Relaxed point defects in SiGe2O6 (C2)

Each is one defect in a periodic cell, named by the atoms that it adds and removes. Nearby atoms may have rearranged, and its site needn't be the most stable one. Unless it was free, the lattice is the bulk crystal's, which may come from another functional.

One O vacancy (Ge16O47Si8), relaxed in r2SCAN:
71
Lattice="-8.5099 0 5.5294 -17.0201 0 -0.0903 -17.0202 -10.0407 -5.6648" pbc="T T T"
O -30.217 -9.265 -4.455
O -21.687 -9.314 -4.454
Ge -23.19 -8.668 -3.88
Ge -31.745 -8.643 -3.915
O -35.665 -9.614 -3.337
O -22.878 -7.06 -3.297
O -14.425 -7.018 -3.28
O -28.075 -7.367 -2.735
O -23.898 -9.569 -2.558
O -32.407 -9.534 -2.57
O -19.634 -7.09 -2.518
O -23.906 -4.556 -2.511
O -15.394 -4.516 -2.491
Ge -27.765 -9.004 -2.192
Ge -23.582 -6.176 -1.966
Ge -19.305 -3.698 -1.97
Ge -19.323 -8.693 -1.932
Ge -15.091 -6.133 -1.937
Ge -10.831 -3.669 -1.828
O -37.859 -9.324 -1.462
O -29.305 -9.401 -1.446
O -25.086 -6.866 -1.444
O -16.593 -6.836 -1.415
O -20.817 -4.342 -1.401
O -12.355 -4.322 -1.312
O -26.65 -8.883 -0.83
O -35.271 -8.672 -0.639
O -31.056 -6.164 -0.644
O -22.497 -6.18 -0.604
O -18.212 -3.691 -0.609
O -5.507 -1.151 -0.493
O -13.966 -1.132 -0.519
O -9.794 -3.544 -0.436
Si -25.543 -7.856 -0.235
Si -34.017 -7.729 -0.213
Si -29.826 -5.238 -0.137
Si -21.277 -5.227 -0.119
Si -17.012 -2.737 -0.092
Si -8.573 -2.584 0.039
Si -12.754 -0.173 -0.032
Si -4.247 -0.239 -0.035
O -32.81 -8.678 0.303
O -24.295 -8.73 0.326
O -28.608 -6.192 0.33
O -20.05 -6.141 0.407
O -15.786 -3.669 0.409
O -24.373 -3.543 0.417
O -20.07 -1.197 0.397
O -11.502 -1.036 0.517
O -26.054 -6.96 1.024
O -34.43 -6.777 1.036
O -21.74 -4.269 1.111
O -13.216 -4.304 1.22
O -17.471 -1.841 1.185
O -8.963 -1.615 1.296
Ge -27.485 -6.215 1.656
Ge -18.938 -6.221 1.743
Ge -23.222 -3.602 1.716
Ge -18.975 -1.181 1.747
Ge -14.721 -3.644 1.786
Ge -10.465 -0.956 1.939
O -27.116 -4.62 2.252
O -22.854 -2.02 2.333
O -14.449 -2.026 2.359
O -18.628 -4.67 2.464
O -19.667 -2.089 3.059
O -11.133 -2.088 3.106
Ge -23.561 -1.121 3.646
Ge -15.116 -1.109 3.685
O -25.073 -1.776 4.2
O -16.642 -1.701 4.27
